Relaxed surfaces of CuSi (Immm)

Miller indices refer to the conventional cell with roughly a = 2.5 Å, b = 3.7 Å, c = 12.2 Å. A slab's termination, or an adsorbate's site, needn't be the most stable one. Unless it was free, the lattice is the bulk crystal's, which may come from another functional.

A (001) slab (4 Cu and 4 Si atoms), relaxed in RPBE:
8
Lattice="2.5528 0 0 0 3.7399 0 0 0 24.6562" pbc="T T F"
Cu 0 0 7.381
Si 1.276 1.87 8.034
Si 1.276 1.87 10.467
Cu 0 0 11.46
Cu 1.276 1.87 13.197
Si 0 0 14.189
Si 0 0 16.622
Cu 1.276 1.87 17.275

A (001) slab with H added as an adsorbate (16 Cu, 1 H and 16 Si atoms), relaxed in RPBE with the first 24 atoms held:
33
Lattice="5.1055 3.7399 0 -5.1055 3.7399 0 0 0 24.6562" pbc="T T F"
Cu 0 0 6.131
Cu -2.553 3.74 6.131
Cu 0 3.74 6.131
Cu 2.553 3.74 6.131
Si -1.276 1.87 6.784
Si 1.276 1.87 6.784
Si -1.276 5.61 6.784
Si 1.276 5.61 6.784
Si -1.276 1.87 9.217
Si 1.276 1.87 9.217
Si -1.276 5.61 9.217
Si 1.276 5.61 9.217
Cu 0 0 10.21
Cu -2.553 3.74 10.21
Cu 0 3.74 10.21
Cu 2.553 3.74 10.21
Cu -1.276 1.87 11.947
Cu 1.276 1.87 11.947
Cu -1.276 5.61 11.947
Cu 1.276 5.61 11.947
Si 0 0 12.939
Si -2.553 3.74 12.939
Si 0 3.74 12.939
Si 2.553 3.74 12.939
Si 0 3.74 15.324
Si -2.558 3.74 15.373
Si 2.558 3.74 15.373
Cu -1.265 1.863 15.984
Cu 1.265 1.863 15.984
Cu -1.265 5.617 15.984
Cu 1.265 5.617 15.984
Si 0 0 16.688
H 0 0 18.206

A (001) slab with H added as an adsorbate (16 Cu, 1 H and 16 Si atoms), relaxed in RPBE with the first 24 atoms held:
33
Lattice="5.1055 3.7399 0 -5.1055 3.7399 0 0 0 24.6562" pbc="T T F"
Cu 0 0 6.131
Cu -2.553 3.74 6.131
Cu 0 3.74 6.131
Cu 2.553 3.74 6.131
Si -1.276 1.87 6.784
Si 1.276 1.87 6.784
Si -1.276 5.61 6.784
Si 1.276 5.61 6.784
Si -1.276 1.87 9.217
Si 1.276 1.87 9.217
Si -1.276 5.61 9.217
Si 1.276 5.61 9.217
Cu 0 0 10.21
Cu -2.553 3.74 10.21
Cu 0 3.74 10.21
Cu 2.553 3.74 10.21
Cu -1.276 1.87 11.947
Cu 1.276 1.87 11.947
Cu -1.276 5.61 11.947
Cu 1.276 5.61 11.947
Si 0 0 12.939
Si -2.553 3.74 12.939
Si 0 3.74 12.939
Si 2.553 3.74 12.939
Si 0.007 0.027 15.32
Si 0.008 3.717 15.32
Si -2.544 3.742 15.423
Si 2.561 3.742 15.423
Cu -1.267 5.612 16.017
Cu 1.287 5.612 16.016
Cu -1.229 1.872 16.301
Cu 1.249 1.872 16.3
H 0.01 1.873 17.509

A (001) slab with OH added as an adsorbate (16 Cu, 1 H, 1 O and 16 Si atoms), relaxed in RPBE with the first 24 atoms held:
34
Lattice="5.1055 3.7399 0 -5.1055 3.7399 0 0 0 24.6562" pbc="T T F"
Cu 0 0 6.131
Cu -2.553 3.74 6.131
Cu 0 3.74 6.131
Cu 2.553 3.74 6.131
Si -1.276 1.87 6.784
Si 1.276 1.87 6.784
Si -1.276 5.61 6.784
Si 1.276 5.61 6.784
Si -1.276 1.87 9.217
Si 1.276 1.87 9.217
Si -1.276 5.61 9.217
Si 1.276 5.61 9.217
Cu 0 0 10.21
Cu -2.553 3.74 10.21
Cu 0 3.74 10.21
Cu 2.553 3.74 10.21
Cu -1.276 1.87 11.947
Cu 1.276 1.87 11.947
Cu -1.276 5.61 11.947
Cu 1.276 5.61 11.947
Si 0 0 12.939
Si -2.553 3.74 12.939
Si 0 3.74 12.939
Si 2.553 3.74 12.939
Si 0 3.74 15.334
Si -2.542 3.738 15.356
Si 2.542 3.738 15.356
Cu -1.255 1.841 15.999
Cu 1.255 1.841 15.999
Cu -1.256 5.633 16.013
Cu 1.256 5.633 16.013
Si 0 7.478 16.833
O 0 7.411 18.525
H 0 0.795 18.968

A (001) slab (16 Cu and 16 Si atoms), relaxed in RPBE with the first 24 atoms held:
32
Lattice="5.1055 3.7399 0 -5.1055 3.7399 0 0 0 24.6562" pbc="T T F"
Cu 0 0 6.131
Cu -2.553 3.74 6.131
Cu 0 3.74 6.131
Cu 2.553 3.74 6.131
Si -1.276 1.87 6.784
Si 1.276 1.87 6.784
Si -1.276 5.61 6.784
Si 1.276 5.61 6.784
Si -1.276 1.87 9.217
Si 1.276 1.87 9.217
Si -1.276 5.61 9.217
Si 1.276 5.61 9.217
Cu 0 0 10.21
Cu -2.553 3.74 10.21
Cu 0 3.74 10.21
Cu 2.553 3.74 10.21
Cu -1.276 1.87 11.947
Cu 1.276 1.87 11.947
Cu -1.276 5.61 11.947
Cu 1.276 5.61 11.947
Si 0 0 12.939
Si -2.553 3.74 12.939
Si 0 3.74 12.939
Si 2.553 3.74 12.939
Si 0 0 15.383
Si -2.553 3.74 15.382
Si 0 3.74 15.382
Si 2.553 3.74 15.382
Cu -1.276 1.869 16.038
Cu 1.276 1.869 16.038
Cu -1.276 5.61 16.038
Cu 1.276 5.61 16.038

A (001) slab with N added as an adsorbate (16 Cu, 1 N and 16 Si atoms), relaxed in RPBE with the first 24 atoms held:
33
Lattice="5.1055 3.7399 0 -5.1055 3.7399 0 0 0 24.6562" pbc="T T F"
Cu 0 0 6.131
Cu -2.553 3.74 6.131
Cu 0 3.74 6.131
Cu 2.553 3.74 6.131
Si -1.276 1.87 6.784
Si 1.276 1.87 6.784
Si -1.276 5.61 6.784
Si 1.276 5.61 6.784
Si -1.276 1.87 9.217
Si 1.276 1.87 9.217
Si -1.276 5.61 9.217
Si 1.276 5.61 9.217
Cu 0 0 10.21
Cu -2.553 3.74 10.21
Cu 0 3.74 10.21
Cu 2.553 3.74 10.21
Cu -1.276 1.87 11.947
Cu 1.276 1.87 11.947
Cu -1.276 5.61 11.947
Cu 1.276 5.61 11.947
Si 0 0 12.939
Si -2.553 3.74 12.939
Si 0 3.74 12.939
Si 2.553 3.74 12.939
Si -2.423 3.74 15.293
Si 4.976 3.74 15.293
Si 0.003 3.74 15.417
Si 2.55 3.74 15.417
Cu -1.276 1.87 16.012
Cu -1.276 5.61 16.012
Cu 1.276 1.998 16.294
N -3.829 3.74 16.348
Cu 1.276 5.482 16.294

A (001) slab with H2O added as an adsorbate (16 Cu, 2 H, 1 O and 16 Si atoms), relaxed in r2SCAN with the first 16 atoms held:
35
Lattice="5.0236 3.6407 0 -5.0236 3.6407 0 0 0 24.5728" pbc="T T F"
Cu 0 0 6.123
Cu -2.512 3.641 6.123
Cu 0 3.641 6.123
Cu 2.512 3.641 6.123
Si -1.256 1.82 6.784
Si 1.256 1.82 6.784
Si -1.256 5.461 6.784
Si 1.256 5.461 6.784
Si -1.256 1.82 9.201
Si 1.256 1.82 9.201
Si -1.256 5.461 9.201
Si 1.256 5.461 9.201
Cu 0 0 10.209
Cu -2.512 3.641 10.209
Cu 0 3.641 10.209
Cu 2.512 3.641 10.209
Cu -1.261 1.82 11.849
Cu 1.249 1.82 11.85
Cu -1.258 5.461 11.847
Cu 1.257 5.461 11.853
Si -0.003 3.641 12.85
Si 5.021 3.64 12.85
Si -2.515 3.644 12.854
Si 2.509 3.637 12.854
Si 2.515 3.615 15.255
Si -2.508 3.667 15.255
Si -0.013 3.659 15.25
Si -0.013 7.263 15.25
Cu -1.263 1.82 15.899
Cu 1.225 1.82 15.904
Cu 1.276 5.461 15.868
Cu -1.263 5.461 16.085
O -1.046 5.461 18.384
H -0.464 4.697 18.478
H -0.464 6.225 18.478

A (001) slab with H2O added as an adsorbate (16 Cu, 2 H, 1 O and 16 Si atoms), relaxed in r2SCAN with the first 16 atoms held:
35
Lattice="5.0236 3.6407 0 -5.0236 3.6407 0 0 0 24.5728" pbc="T T F"
Cu 0 0 6.123
Cu -2.512 3.641 6.123
Cu 0 3.641 6.123
Cu 2.512 3.641 6.123
Si -1.256 1.82 6.784
Si 1.256 1.82 6.784
Si -1.256 5.461 6.784
Si 1.256 5.461 6.784
Si -1.256 1.82 9.201
Si 1.256 1.82 9.201
Si -1.256 5.461 9.201
Si 1.256 5.461 9.201
Cu 0 0 10.209
Cu -2.512 3.641 10.209
Cu 0 3.641 10.209
Cu 2.512 3.641 10.209
Cu -1.258 5.458 11.847
Cu 1.258 5.458 11.847
Cu -1.256 1.822 11.853
Cu 1.256 1.822 11.853
Si 0 7.274 12.837
Si -2.512 3.64 12.86
Si 0 3.645 12.854
Si 2.512 3.64 12.86
Si 0 0.005 15.226
Si 0 3.647 15.249
Si -2.511 3.647 15.272
Si 2.511 3.647 15.272
Cu -1.254 1.825 15.934
Cu 1.254 1.825 15.934
Cu -1.253 5.469 15.922
Cu 1.253 5.469 15.922
H -0.757 0.577 18.494
H 0.757 0.577 18.494
O 0 1.16 18.619

A (001) slab with NH3 added as an adsorbate (16 Cu, 3 H, 1 N and 16 Si atoms), relaxed in r2SCAN with the first 16 atoms held:
36
Lattice="5.0236 3.6407 0 -5.0236 3.6407 0 0 0 24.5728" pbc="T T F"
Cu 0 0 6.123
Cu -2.512 3.641 6.123
Cu 0 3.641 6.123
Cu 2.512 3.641 6.123
Si -1.256 1.82 6.784
Si 1.256 1.82 6.784
Si -1.256 5.461 6.784
Si 1.256 5.461 6.784
Si -1.256 1.82 9.201
Si 1.256 1.82 9.201
Si -1.256 5.461 9.201
Si 1.256 5.461 9.201
Cu 0 0 10.209
Cu -2.512 3.641 10.209
Cu 0 3.641 10.209
Cu 2.512 3.641 10.209
Cu 1.253 1.82 11.846
Cu -1.262 5.461 11.85
Cu 1.254 5.461 11.847
Cu -1.254 1.82 11.851
Si -2.513 3.64 12.85
Si -0.003 3.642 12.851
Si 2.51 3.641 12.85
Si 5.021 3.639 12.851
Si -2.531 3.607 15.25
Si 2.492 3.674 15.25
Si 0.008 3.675 15.251
Si 0.008 7.247 15.251
Cu -1.224 1.82 15.87
Cu 1.251 1.82 15.894
Cu -1.3 5.461 15.874
Cu 1.248 5.461 16.175
N 1.28 5.461 18.3
H -3.258 2.643 18.637
H 1.766 4.638 18.637
H 0.344 5.461 18.686

A (001) slab with NH3 added as an adsorbate (16 Cu, 3 H, 1 N and 16 Si atoms), relaxed in r2SCAN with the first 16 atoms held:
36
Lattice="5.0236 3.6407 0 -5.0236 3.6407 0 0 0 24.5728" pbc="T T F"
Cu 0 0 6.123
Cu -2.512 3.641 6.123
Cu 0 3.641 6.123
Cu 2.512 3.641 6.123
Si -1.256 1.82 6.784
Si 1.256 1.82 6.784
Si -1.256 5.461 6.784
Si 1.256 5.461 6.784
Si -1.256 1.82 9.201
Si 1.256 1.82 9.201
Si -1.256 5.461 9.201
Si 1.256 5.461 9.201
Cu 0 0 10.209
Cu -2.512 3.641 10.209
Cu 0 3.641 10.209
Cu 2.512 3.641 10.209
Cu -1.262 5.463 11.841
Cu 1.262 5.463 11.841
Cu -1.256 1.819 11.858
Cu 1.256 1.819 11.858
Si 0 3.654 12.831
Si 0 7.268 12.841
Si -2.512 3.641 12.868
Si 2.512 3.641 12.868
Si 0 3.639 15.208
Si 0 7.275 15.223
Si -2.512 3.637 15.29
Si 2.512 3.637 15.29
Cu -1.25 5.456 15.93
Cu 1.25 5.456 15.93
Cu -1.249 1.817 15.965
Cu 1.249 1.817 15.965
N 0 2.051 18.386
H -0.817 2.605 18.616
H 0.817 2.605 18.616
H 0 1.218 18.962
